Relaxed surfaces of NaHg5Pd3 (P6/mmm)

Miller indices refer to the conventional cell with roughly a = 5.6 Å, c = 14.8 Å. A slab's termination, or an adsorbate's site, needn't be the most stable one. Unless it was free, the lattice is the bulk crystal's, which may come from another functional.

A (0001) slab (10 Hg, 2 Na and 6 Pd atoms), relaxed in r2SCAN with the first 6 atoms held:
18
Lattice="5.6095 0 0 -2.8048 4.858 0 0 0 27.5813" pbc="T T F"
Pd 2.805 0 12.502
Pd -1.402 2.429 12.502
Pd 1.402 2.429 12.502
Hg 0 0 12.676
Hg 2.805 1.619 14.784
Hg 0 3.239 14.784
Hg 2.805 1.619 7.174
Hg 0 3.239 7.174
Na 0 0 9.332
Hg 2.805 1.619 10.216
Hg 0 3.239 10.216
Hg 0 0 16.856
Pd 2.805 0 17.073
Pd -1.402 2.429 17.073
Pd 1.402 2.429 17.073
Hg 2.805 1.619 19.386
Hg 0 3.239 19.386
Na 0 0 19.897
